Relaxed surfaces of Sr3AgAsO6 (R-3c)

Miller indices refer to the conventional cell with roughly a = 9.6 Å, c = 11.8 Å. A slab's termination, or an adsorbate's site, needn't be the most stable one. Unless it was free, the lattice is the bulk crystal's, which may come from another functional.

A (11-20) slab (6 Ag, 6 As, 36 O and 18 Sr atoms), relaxed in r2SCAN:
66
Lattice="6.7421 0 0 0.2502 9.6196 0 0 0 28.1812" pbc="T T F"
O 0.473 0.837 7.784
O 3.023 3.973 7.784
Sr 0.875 5.611 7.933
Sr 2.871 8.818 7.933
Ag 1.748 2.405 8.067
Sr 5.119 2.405 8.128
O 3.133 6.473 8.559
O 0.614 7.956 8.559
O 5.364 4.814 8.725
O 5.124 9.615 8.725
As 3.531 4.819 9.356
Ag 5.244 7.215 9.385
As 6.957 9.61 9.356
O 1.748 0.026 10
O 1.749 4.784 10
O 6.352 1.608 10.203
O 3.887 3.201 10.203
O 4.056 5.736 10.896
Sr 1.873 7.215 10.86
O 6.433 8.694 10.896
Sr 4.036 0.741 11.027
Sr 6.202 4.069 11.027
Sr 0.704 0.722 12.393
Sr 2.792 4.088 12.393
O 0.637 5.771 12.567
O 3.109 8.659 12.567
Sr 5.244 7.215 12.706
O 2.988 1.608 13.197
O 0.508 3.201 13.197
O 5.133 0.054 13.466
O 5.105 4.756 13.466
Ag 5.119 2.405 14.038
As 3.371 0 14.091
As 0.125 4.81 14.091
Ag 1.873 7.215 14.143
O 1.887 4.864 14.715
O 1.859 9.566 14.715
O 6.484 6.418 14.984
O 4.004 8.011 14.984
Sr 1.748 2.405 15.475
O 3.883 0.961 15.614
O 6.355 3.849 15.614
Sr 4.2 5.532 15.788
Sr 6.289 8.898 15.788
Sr 0.79 5.551 17.155
Sr 2.956 8.879 17.155
O 0.56 0.926 17.285
Sr 5.119 2.405 17.322
O 2.936 3.884 17.285
O 3.106 6.418 17.978
O 0.641 8.011 17.978
O 5.244 4.835 18.181
O 5.245 9.594 18.181
As 0.035 0.009 18.825
Ag 1.748 2.405 18.796
As 3.461 4.8 18.825
O 1.868 0.004 19.456
O 1.628 4.805 19.456
O 6.379 1.663 19.623
O 3.859 3.146 19.623
Sr 1.873 7.215 20.053
Ag 5.244 7.215 20.115
Sr 4.121 0.801 20.248
Sr 6.117 4.009 20.248
O 3.969 5.647 20.397
O 6.52 8.782 20.397

A (10-11) slab (8 Ag, 8 As, 48 O and 24 Sr atoms), relaxed in r2SCAN with the first 36 atoms held:
88
Lattice="6.7421 0 0 0.2502 13.4819 0 0 0 28.9504" pbc="T T F"
O 1.858 3.073 11.977
O 3.245 5.325 12.048
O 1.983 9.814 11.977
O 3.37 12.066 12.048
Sr 6.279 1.882 12.254
Sr 6.404 8.623 12.254
Sr 2.908 0.91 13.244
Ag 5.369 5.271 13.244
O 0.752 6.465 13.168
Sr 3.033 7.651 13.244
Ag 5.494 12.012 13.244
O 0.877 13.206 13.168
O 4.135 3.168 13.32
O 4.261 9.909 13.32
Sr 1.998 4.298 14.234
Sr 2.123 11.039 14.234
O 5.229 0.655 14.44
O 5.354 7.396 14.44
O 0.764 2 14.511
O 0.889 8.74 14.511
As 0.25 0.246 14.929
As 0.375 6.987 14.929
O 6.603 5.233 15.347
O 6.728 11.974 15.347
O 2.139 6.577 15.418
O 2.264 13.318 15.418
Sr 5.369 2.934 15.624
Sr 5.494 9.675 15.624
O 3.232 4.064 16.537
O 3.357 10.805 16.537
Ag 1.998 1.962 16.614
Sr 4.46 6.322 16.614
Ag 2.123 8.702 16.614
Sr 4.585 13.063 16.614
O 6.616 0.767 16.69
O 6.741 7.508 16.69
O 6.21 1.174 7.404
O 6.335 7.915 7.404
As 0.128 0.101 8.485
O 6.332 5.275 8.513
As 0.253 6.842 8.485
O 6.457 12.016 8.513
O 1.828 0.051 8.67
O 1.953 6.792 8.67
Sr 5.294 3.015 8.847
Sr 5.419 9.756 8.847
Ag 2.137 2.156 9.268
Ag 2.262 8.897 9.268
O 3.1 3.987 9.795
O 3.225 10.728 9.795
Sr 4.174 6.243 9.948
Sr 4.299 12.983 9.948
O 6.368 0.686 10.04
O 6.493 7.427 10.04
O 3.989 1.802 11.018
Sr 0.93 5.16 11.009
O 4.114 8.543 11.018
Sr 1.055 11.901 11.009
O 5.39 4.049 11.081
O 5.515 10.79 11.081
As 3.604 3.525 11.59
As 3.729 10.266 11.59
Sr 1.091 5.318 17.619
Sr 1.216 12.059 17.619
O 4.061 1.845 17.764
O 4.186 8.585 17.764
O 5.519 4.055 17.852
O 5.644 10.796 17.852
As 3.784 3.597 18.315
As 3.909 10.338 18.315
O 1.978 3.234 18.65
O 2.103 9.974 18.65
O 3.48 5.44 18.868
O 3.605 12.181 18.868
Sr 6.369 2.076 19.387
Sr 6.494 8.817 19.387
Ag 5.464 5.755 19.735
Ag 5.589 12.496 19.735
O 0.724 6.331 19.829
O 0.849 13.072 19.829
Sr 2.668 1.119 19.985
O 4.196 3.175 20.026
Sr 2.793 7.86 19.985
O 4.321 9.916 20.026
Sr 2.093 4.421 20.906
Sr 2.219 11.162 20.906
O 1.145 2.428 21.169
O 1.27 9.168 21.169

A (10-10) slab (8 Ag, 8 As, 48 O and 24 Sr atoms), relaxed in r2SCAN:
88
Lattice="9.4459 0 0 0 11.8924 0 0 0 26.241" pbc="T T F"
O 4.235 0.887 8.156
O 0.934 3.292 8.163
O 5.211 6.834 8.156
O 8.512 9.238 8.163
Ag 0.081 5.184 8.622
Ag 9.364 11.13 8.622
Sr 6.353 0.975 8.925
O 7.913 2.943 8.859
Sr 3.093 6.921 8.925
O 1.533 8.889 8.859
Sr 3.149 2.709 9.043
Sr 6.305 5.018 8.988
Sr 6.297 8.655 9.043
Sr 3.14 10.964 8.988
O 1.271 0.947 9.121
O 8.175 6.893 9.121
As 0.023 2.259 9.295
As 9.423 8.205 9.295
O 8.51 0.922 10.281
O 3.828 4.935 10.34
O 0.936 6.868 10.281
O 5.618 10.881 10.34
O 5.427 2.866 10.358
O 4.019 8.812 10.358
O 0.521 3.071 10.76
O 8.924 9.018 10.76
O 6.256 5.066 11.533
O 3.19 11.012 11.533
Ag 4.715 0.983 11.722
Sr 7.694 2.95 11.705
As 4.709 3.962 11.657
Ag 4.731 6.929 11.722
Sr 1.751 8.896 11.705
As 4.737 9.909 11.657
O 3.202 2.85 11.846
O 6.243 8.797 11.846
Sr 1.371 0.954 11.851
Sr 1.654 4.95 11.854
Sr 8.074 6.9 11.851
Sr 7.792 10.896 11.854
O 5.578 2.948 13.007
O 4.034 5.074 13.008
O 3.868 8.894 13.007
O 5.411 11.02 13.008
O 8.591 1.016 13.234
O 8.757 4.836 13.233
O 0.855 6.962 13.234
O 0.689 10.783 13.233
O 1.52 1.114 14.395
Sr 3.352 3.01 14.39
Sr 6.377 4.961 14.387
O 7.925 7.06 14.395
Sr 6.094 8.956 14.39
Sr 3.069 10.907 14.387
Sr 6.474 1.014 14.536
Ag 0.008 2.981 14.519
Sr 2.972 6.961 14.536
Ag 9.438 8.927 14.519
As 0.014 0.002 14.584
As 9.432 5.948 14.584
O 1.533 4.845 14.708
O 7.913 10.791 14.708
O 4.202 0.893 15.481
O 5.244 6.839 15.481
O 8.742 1.098 15.883
O 8.551 4.975 15.901
O 0.704 7.045 15.883
O 0.895 10.922 15.901
O 5.659 3.042 15.96
O 3.787 8.988 15.96
As 4.7 1.705 16.946
As 4.746 7.651 16.946
O 3.452 3.017 17.119
O 5.994 8.964 17.119
Sr 1.574 1.256 17.198
Sr 7.872 7.202 17.198
Sr 7.816 2.989 17.316
Sr 1.582 4.892 17.253
Sr 1.63 8.935 17.316
Sr 7.863 10.838 17.253
O 6.256 1.021 17.382
O 3.19 6.967 17.382
Ag 4.804 4.727 17.619
Ag 4.642 10.673 17.619
O 3.789 0.672 18.078
O 0.488 3.077 18.085
O 5.657 6.618 18.078
O 8.957 9.023 18.085

A (12-32) slab (8 Ag, 8 As, 48 O and 24 Sr atoms), relaxed in r2SCAN with the first 35 atoms held:
88
Lattice="9.6228 0 0 0.1753 11.6039 0 0 0 26.5502" pbc="T T F"
O 3.391 7.276 11.301
O 0.167 9.211 11.383
O 5.083 9.3 11.508
Sr 4.262 4.869 11.652
O 5.958 6.8 11.728
Ag 7.349 2.936 11.815
Ag 7.436 8.738 11.815
O 8.827 4.874 11.901
Sr 0.9 6.805 11.977
O 0.079 2.374 12.122
O 4.995 2.463 12.246
O 1.771 4.397 12.328
Sr 2.537 1.806 12.621
O 1.234 11.244 12.697
Sr 5.799 11.478 12.783
O 8.29 10.685 13.009
As 0.175 3.915 13.186
As 0.263 9.717 13.186
O 1.859 8.748 13.364
Sr 4.349 7.955 13.589
O 8.914 8.189 13.675
Sr 7.436 6.023 13.752
O 8.203 3.432 14.045
O 4.978 5.367 14.127
O 0.272 5.455 14.251
Sr 9.073 1.024 14.395
O 1.147 2.955 14.472
O 4.015 1.029 14.644
Ag 2.625 4.893 14.558
Ag 2.713 10.695 14.558
Sr 5.712 2.961 14.721
O 5.066 10.133 14.865
O 0.359 10.222 14.989
O 6.582 0.553 15.071
Sr 7.524 9.566 15.364
As 0.304 11.468 7.841
Sr 4.36 4.137 8.33
Sr 7.367 2.034 8.412
O 8.266 11.054 8.435
O 8.349 4.018 8.534
O 4.798 1.527 8.571
Ag 2.555 1.212 8.705
O 0.308 1.389 8.779
Ag 2.343 7.215 9.013
O 1.174 10.443 8.958
Sr 9.071 8.626 9.101
O 4.044 8.655 9.17
Sr 5.696 10.545 9.239
O 4.872 6.119 9.429
O 0.43 6.478 9.553
O 6.654 8.192 9.593
Sr 0.644 3.883 9.899
Sr 7.413 5.655 9.853
O 5.871 3.436 9.988
O 3.309 3.013 10.198
As 4.883 1.943 10.438
As 4.989 7.695 10.392
O 6.478 0.929 10.58
Sr 9.003 0.19 10.928
O 3.891 0.464 10.853
Sr 2.654 9.842 10.977
Sr 0.991 7.675 15.552
O 6.122 7.322 15.722
O 3.493 6.826 15.751
As 5.015 0.096 15.973
As 4.966 5.837 16.054
Sr 9.21 3.957 16.267
O 6.811 4.925 16.286
O 4.146 4.241 16.363
Sr 2.722 2.061 16.481
O 0.235 1.286 16.805
O 3.563 11.257 16.772
O 5.145 1.702 16.949
Ag 7.842 6.722 16.855
O 8.717 8.464 17.067
Sr 4.458 8.88 17.219
O 6.14 10.704 17.186
O 9.635 5.993 17.341
Sr 0.957 10.335 17.63
O 4.96 6.157 17.829
O 2.213 8.392 17.772
Ag 7.145 0.634 18.017
Sr 2.334 6.123 18.095
Sr 5.846 3.677 18.153
O 1.255 3.198 18.328
As 0.151 1.903 18.427
O 8.176 2.565 18.508
O 0.467 0.619 19.422

A (11-23) slab (8 Ag, 8 As, 48 O and 24 Sr atoms), relaxed in r2SCAN with the first 34 atoms held:
88
Lattice="6.7421 0 0 -0.1251 14.9629 0 0 0 27.4128" pbc="T T F"
Ag 4.994 9.718 11.615
Sr 6.029 3.12 12.061
Sr 1.623 8.404 12.061
O 2.869 10.819 12.085
O 4.979 0.618 12.218
Sr 3.959 13.157 12.241
As 0 0 12.374
Sr 2.658 1.806 12.507
O 1.638 14.345 12.531
O 3.748 4.144 12.663
Sr 4.994 6.559 12.687
Sr 0.588 11.843 12.687
Ag 1.623 5.245 13.133
O 3.76 8.736 13.476
O 0.377 1.36 13.608
O 5.009 11.076 13.64
O 6.103 13.825 13.773
As 3.246 10.491 13.892
O 0.389 7.157 14.012
O 1.483 9.905 14.145
O 6.24 4.658 14.176
O 2.732 12.245 14.309
Ag 4.994 0.773 14.651
O 2.869 1.874 15.121
Sr 5.904 9.139 15.097
Sr 1.498 14.422 15.097
Sr 3.959 4.212 15.278
O 4.854 6.637 15.254
As 6.617 6.018 15.411
Sr 2.532 7.825 15.544
O 1.638 5.4 15.567
Sr 0.588 2.898 15.724
O 3.623 10.163 15.7
Sr 4.869 12.578 15.724
As 2.999 13.666 7.705
O 0.522 10.01 8.092
O 6.282 2.434 8.331
O 6.233 7.485 8.332
O 1.545 12.896 8.343
O 2.943 0.321 8.388
Ag 4.755 3.713 8.418
Sr 1.743 2.347 8.985
O 2.96 4.767 9.042
Sr 6.168 11.922 9.001
O 4.05 13.049 9.026
Sr 4.013 7.177 9.196
As -0.002 8.866 9.289
Sr 2.589 10.653 9.305
O 4.918 9.614 9.361
Sr 5.167 0.664 9.588
O 1.738 8.246 9.578
Sr 0.666 5.855 9.684
Ag 1.712 14.131 10.254
O 3.857 2.712 10.481
O 5.098 5.052 10.589
O 0.39 10.308 10.695
As 3.351 4.467 10.869
O 6.187 7.836 10.89
O 0.53 1.121 11.018
O 1.596 3.877 11.124
O 6.201 13.597 11.171
O 2.837 6.206 11.279
Ag 1.525 11.138 16.19
O 0.272 7.39 16.618
O 3.643 14.748 16.603
O 5.017 2.138 16.698
O 6.167 4.86 16.847
O 0.274 13.188 16.874
As 3.22 1.568 16.967
O 1.5 0.974 17.262
O 2.758 3.314 17.331
O 6.07 10.729 17.331
Sr 1.611 5.631 18
Sr 5.941 0.206 18.063
O 2.591 7.901 18.17
As 6.596 12.231 18.315
Sr 3.797 10.106 18.355
O 4.813 12.609 18.423
Sr 4.899 3.839 18.552
Sr 0.422 8.894 18.616
O 1.416 11.359 18.652
Sr 2.543 13.862 18.7
O 3.696 1.275 18.801
O 0.245 13.495 19.47
O 5.128 8.645 19.637
O 3.199 4.984 19.715
Ag 4.032 6.946 19.664
Ag 2.441 2.89 19.804

A (01-12) slab (18 Ag, 18 As, 108 O and 54 Sr atoms), relaxed in r2SCAN with the first 84 atoms held:
198
Lattice="11.6052 0 0 -0.1454 16.4629 0 0 0 30.4768" pbc="T T F"
O 6.164 1.028 12.51
O 6.599 5.48 12.51
O 2.247 6.516 12.51
O 2.682 10.968 12.51
O 9.936 12.003 12.51
O 10.37 16.455 12.51
O 1.396 0.672 13.157
O 0.796 4.386 13.157
O 9.085 6.16 13.157
O 8.484 9.873 13.157
O 5.168 11.648 13.157
O 4.567 15.361 13.157
Sr 8.559 1.398 13.409
Sr 5.471 3.336 13.409
Sr 4.642 6.886 13.409
Sr 1.554 8.823 13.409
Sr 0.725 12.373 13.409
Sr 9.242 14.311 13.409
As 5.657 0.204 14.116
As 11.46 0.204 14.116
O 8.05 3.887 14.065
O 3.282 4.626 14.065
As 1.74 5.691 14.116
As 7.543 5.691 14.116
O 4.133 9.374 14.065
O 10.971 10.113 14.065
As 3.626 11.179 14.116
As 9.429 11.179 14.116
O 0.216 14.862 14.065
O 7.054 15.601 14.065
O 4.115 1.269 14.166
O 10.953 2.008 14.166
O 0.199 6.757 14.166
O 7.036 7.496 14.166
O 7.887 12.245 14.166
O 3.119 12.983 14.166
Sr 1.927 2.559 14.822
Sr 10.444 4.497 14.822
Sr 9.615 8.047 14.822
Sr 6.527 9.985 14.822
Sr 5.698 13.535 14.822
Sr 2.611 15.472 14.822
O 6.602 1.509 15.074
O 6.001 5.222 15.074
O 2.685 6.997 15.074
O 2.084 10.71 15.074
O 10.373 12.485 15.074
O 9.773 16.198 15.074
O 0.799 0.415 15.722
O 1.234 4.867 15.722
O 8.487 5.903 15.722
O 8.922 10.354 15.722
O 4.571 11.39 15.722
O 5.005 15.842 15.722
Ag 4.642 1.626 16.521
Ag 10.444 1.626 16.521
Sr 7.356 3.564 16.521
Sr 3.813 5.176 16.521
Ag 0.725 7.114 16.521
Ag 6.527 7.114 16.521
Sr 3.44 9.052 16.521
Sr 11.501 10.664 16.521
Ag 2.611 12.602 16.521
Ag 8.413 12.602 16.521
Sr 11.128 14.539 16.521
Sr 7.584 16.152 16.521
O 2.682 2.838 17.32
O 9.936 3.874 17.32
O 10.37 8.326 17.32
O 6.019 9.361 17.32
O 6.453 13.813 17.32
O 2.102 14.849 17.32
O 8.484 1.744 17.967
O 5.168 3.518 17.967
O 4.567 7.231 17.967
O 1.251 9.006 17.967
O 0.651 12.719 17.967
O 8.939 14.493 17.967
Sr 1.554 0.694 18.219
Sr 0.725 4.244 18.219
Sr 9.242 6.181 18.219
Sr 8.413 9.731 18.219
Sr 5.325 11.669 18.219
Sr 4.496 15.219 18.219
O 10.274 3.899 7.727
O 10.403 8.21 7.797
O 2.279 14.9 7.846
O 6.285 13.593 7.875
Sr 1.157 0.494 8.086
O 4.9 7.345 8.334
O 5.319 3.32 8.35
O 1.347 8.867 8.446
Sr 4.627 15.356 8.407
O 8.863 1.65 8.46
O 2.468 2.419 8.451
Sr 9.412 6.098 8.539
Sr 0.904 4.295 8.559
Sr 8.788 9.707 8.593
Sr 5.124 11.59 8.558
As 9.734 3.006 9.109
O 8.178 12.286 9.076
O 3.061 12.786 9.103
As 3.946 2.854 9.229
O 0.334 6.567 9.239
O 7.281 7.503 9.23
As 11.476 8.346 9.186
O 4.442 1.071 9.334
As 7.234 13.766 9.346
O 0.17 14.814 9.275
O 7.137 15.549 9.27
O 11.257 1.87 9.357
O 8.126 4.04 9.418
O 3.278 4.665 9.426
As 1.872 14.107 9.363
Sr 5.854 5.335 9.527
As 5.676 8.379 9.46
O 4.154 9.497 9.501
O 10.935 10.369 9.509
Sr 2.755 7.258 9.642
Sr 6.834 1.818 9.693
O 6.627 9.886 9.774
Sr 1.862 10.636 9.96
Sr 9.508 16.377 10.004
Sr 10.441 12.708 10.06
O 10.57 4.196 10.305
O 9.938 7.95 10.328
O 5.913 13.229 10.417
O 2.781 15.176 10.412
O 1.217 13.051 10.794
O 8.45 14.059 10.855
O 4.362 2.981 10.99
O 5.323 7.646 11.028
O 0.809 8.57 10.982
O 9.013 2.051 11.145
Ag 8.291 4.119 11.649
Ag 2.529 4.368 11.55
Ag 6.653 15.474 11.639
Sr 3.665 0.687 11.702
Sr 11.304 6.266 11.662
Sr 7.848 7.776 11.703
Ag 10.634 9.818 11.71
Ag 4.649 9.908 11.688
Sr 7.406 11.685 11.702
Sr 3.804 13.298 11.74
Ag 0.585 15.248 11.681
Sr 11.457 2.403 11.762
O 4.164 1.245 18.883
O 10.958 1.975 18.896
As 3.601 3.053 18.923
As 9.42 3.083 18.925
O 7.865 4.094 18.946
O 0.173 6.743 18.898
O 7.038 7.438 18.885
As 11.333 8.532 18.933
As 5.506 8.554 18.924
O 7.916 12.229 18.897
O 3.147 13.002 18.891
As 1.604 14.009 18.933
As 7.372 14.044 18.927
O 6.914 15.843 18.945
O 3.135 4.842 18.974
O 3.973 9.585 18.972
O 10.835 10.382 19.018
O 0.011 15.082 19.016
Sr 6.564 1.85 19.6
Sr 5.707 5.348 19.599
Sr 10.304 12.875 19.558
Sr 9.398 16.402 19.566
Sr 2.621 7.276 19.656
Sr 1.86 10.862 19.657
O 2.068 2.516 19.843
O 10.384 4.362 19.811
O 6.516 9.835 19.844
O 5.85 13.547 19.814
O 9.747 8.167 19.907
O 2.462 15.383 19.904
O 0.669 8.727 20.526
O 1.109 13.18 20.524
O 8.931 2.241 20.559
O 4.556 3.235 20.561
O 5.022 7.711 20.561
O 8.333 14.239 20.559
Sr -0.016 2.83 21.249
Sr 6.895 11.898 21.247
Sr 3.538 0.934 21.277
Sr 7.542 7.931 21.273
Ag 10.412 9.923 21.328
Ag 0.583 15.324 21.338
Sr 10.921 6.357 21.382
Sr 3.789 13.693 21.383
Ag 8.476 4.097 21.647
Ag 2.903 4.264 21.634
Ag 4.591 9.609 21.63
Ag 6.723 15.265 21.648
O 0.958 4.81 21.984
O 8.585 6.095 22.038
O 4.701 11.628 21.976
O 4.799 15.815 22.037
